Relaxed structures from a DFT study of Al(N(CH3)2)2F adsorbed on Al-terminated Al3Ta(110)

They can include metastable forms and reference structures, such as a clean host or a free molecule. Learned potentials proposed many of the starting structures, and made any amorphous part.

A slab (Al67C4FH12N2Ta18), relaxed in rev-vdW-DF2 with the first 48 atoms held:
104
Lattice="10.8783 0 0 -2.7196 12.8247 0 0 0 25" pbc="T T F"
Al 1.36 2.138 6
Al 4.079 2.138 6
Al 6.799 2.138 6
Al 9.518 2.138 6
Al -1.36 6.412 6
Al 1.36 6.412 6
Al 4.079 6.412 6
Al 6.799 6.412 6
Al -1.36 10.687 6
Al 1.36 10.687 6
Al 4.079 10.687 6
Al 6.799 10.687 6
Al 0 0 7.36
Ta 2.72 0 7.36
Al 5.439 0 7.36
Ta 8.159 0 7.36
Ta 0 4.275 7.36
Al 2.72 4.275 7.36
Ta 5.439 4.275 7.36
Al 8.159 4.275 7.36
Al 0 8.55 7.36
Ta 2.72 8.55 7.36
Al 5.439 8.55 7.36
Ta 8.159 8.55 7.36
Al 1.36 2.138 8.72
Al 4.079 2.138 8.72
Al 6.799 2.138 8.72
Al 9.518 2.138 8.72
Al -1.36 6.412 8.72
Al 1.36 6.412 8.72
Al 4.079 6.412 8.72
Al 6.799 6.412 8.72
Al -1.36 10.687 8.72
Al 1.36 10.687 8.72
Al 4.079 10.687 8.72
Al 6.799 10.687 8.72
Ta 0 0 10.079
Al 2.72 0 10.079
Ta 5.439 0 10.079
Al 8.159 0 10.079
Al 0 4.275 10.079
Ta 2.72 4.275 10.079
Al 5.439 4.275 10.079
Ta 8.159 4.275 10.079
Ta 0 8.55 10.079
Al 2.72 8.55 10.079
Ta 5.439 8.55 10.079
Al 8.159 8.55 10.079
Al 1.36 2.135 11.389
Al 4.081 2.142 11.402
Al 6.797 2.134 11.446
Al 9.516 2.127 11.396
Al -1.358 6.416 11.407
Al 1.364 6.423 11.401
Al 6.799 6.41 11.373
Al -1.362 10.685 11.41
Al 1.364 10.691 11.419
Al 4.078 10.688 11.425
Al 6.794 10.684 11.417
Al 4.079 6.417 11.458
Ta 2.712 0.011 12.789
Ta 8.159 0.01 12.809
Ta 0.005 4.277 12.768
Ta 5.445 4.266 12.775
Ta 2.715 8.542 12.814
Ta 8.157 8.551 12.785
Al 8.178 4.239 12.936
Al 2.718 4.299 12.96
Al -0.006 8.562 13
Al 8.153 12.802 12.983
Al 5.447 0.055 13.077
Al 5.429 8.521 13.059
Al 1.308 2.126 13.998
Al 9.539 2.123 14.01
Al -1.354 6.408 14.037
Al 1.339 6.426 14.018
Al 6.84 6.395 13.951
Al 3.981 2.108 14.065
Al -1.359 10.695 14.051
Al 1.362 10.692 14.054
Al 4.076 10.69 14.066
Al 6.791 10.689 14.054
Al 6.853 2.208 14.217
Al 4.07 6.378 14.243
Al 5.217 4.083 15.45
F 3.963 2.794 15.869
H 8.112 4.489 15.959
N 6.651 2.954 16.181
N 4.363 5.67 16.216
H 2.439 4.774 16.387
H 6.192 6.732 16.512
H 8.714 3.003 16.746
C 7.844 3.679 16.658
H 5.49 1.279 16.815
C 3.102 5.439 16.958
C 5.221 6.573 17.013
H 2.577 6.396 17.127
H 4.744 7.561 17.136
C 6.34 1.882 17.155
H 7.215 1.217 17.265
H 7.659 4.121 17.655
H 3.301 4.975 17.941
H 5.416 6.153 18.017
H 6.1 2.301 18.148

A slab (Al67C4FH12N2Ta18), relaxed in rev-vdW-DF2 with the first 48 atoms held:
104
Lattice="10.8783 0 0 -2.7196 12.8247 0 0 0 25" pbc="T T F"
Al 1.36 2.138 6
Al 4.079 2.138 6
Al 6.799 2.138 6
Al 9.518 2.138 6
Al -1.36 6.412 6
Al 1.36 6.412 6
Al 4.079 6.412 6
Al 6.799 6.412 6
Al -1.36 10.687 6
Al 1.36 10.687 6
Al 4.079 10.687 6
Al 6.799 10.687 6
Al 0 0 7.36
Ta 2.72 0 7.36
Al 5.439 0 7.36
Ta 8.159 0 7.36
Ta 0 4.275 7.36
Al 2.72 4.275 7.36
Ta 5.439 4.275 7.36
Al 8.159 4.275 7.36
Al 0 8.55 7.36
Ta 2.72 8.55 7.36
Al 5.439 8.55 7.36
Ta 8.159 8.55 7.36
Al 1.36 2.138 8.72
Al 4.079 2.138 8.72
Al 6.799 2.138 8.72
Al 9.518 2.138 8.72
Al -1.36 6.412 8.72
Al 1.36 6.412 8.72
Al 4.079 6.412 8.72
Al 6.799 6.412 8.72
Al -1.36 10.687 8.72
Al 1.36 10.687 8.72
Al 4.079 10.687 8.72
Al 6.799 10.687 8.72
Ta 0 0 10.079
Al 2.72 0 10.079
Ta 5.439 0 10.079
Al 8.159 0 10.079
Al 0 4.275 10.079
Ta 2.72 4.275 10.079
Al 5.439 4.275 10.079
Ta 8.159 4.275 10.079
Ta 0 8.55 10.079
Al 2.72 8.55 10.079
Ta 5.439 8.55 10.079
Al 8.159 8.55 10.079
Al 1.357 2.132 11.41
Al 4.081 2.14 11.376
Al 9.512 2.132 11.389
Al 1.358 6.417 11.412
Al 4.081 6.409 11.376
Al 9.514 6.417 11.388
Al -1.357 10.684 11.413
Al 1.362 10.69 11.413
Al 4.081 10.691 11.42
Al 6.8 10.683 11.417
Al 6.799 2.141 11.453
Al 6.799 6.409 11.454
Ta 2.724 -0.001 12.785
Ta 8.168 0.009 12.793
Ta -0.01 4.274 12.775
Ta 5.419 4.274 12.83
Ta 8.169 8.54 12.791
Ta 2.724 8.551 12.788
Al 5.449 0.02 13.028
Al 2.685 4.275 12.961
Al 8.146 4.274 13.012
Al 5.448 8.532 13.031
Al 0.012 8.566 12.993
Al -2.709 12.805 12.994
Al 1.351 2.136 14.048
Al 4.033 2.149 13.962
Al 9.552 2.116 13.989
Al -1.327 6.434 13.988
Al 1.351 6.413 14.05
Al 4.036 6.399 13.963
Al -1.361 10.676 14.052
Al 1.366 10.693 14.053
Al 4.087 10.693 14.059
Al 6.799 10.687 14.057
Al 6.834 2.107 14.209
Al 6.836 6.442 14.209
Al 5.69 4.273 15.642
N 6.639 2.586 16.16
N 6.647 5.954 16.16
H 4.733 1.637 16.403
H 8.656 3.235 16.393
H 8.66 5.293 16.381
H 4.747 6.914 16.412
F 4.366 4.276 16.714
H 6.135 0.644 16.89
C 5.725 1.67 16.883
C 7.911 2.612 16.909
C 7.923 5.92 16.902
C 5.74 6.874 16.889
H 6.156 7.897 16.897
H 8.327 1.592 16.996
H 8.345 6.938 16.988
H 5.572 2.008 17.921
H 7.765 3.011 17.928
H 7.779 5.521 17.921
H 5.589 6.533 17.926
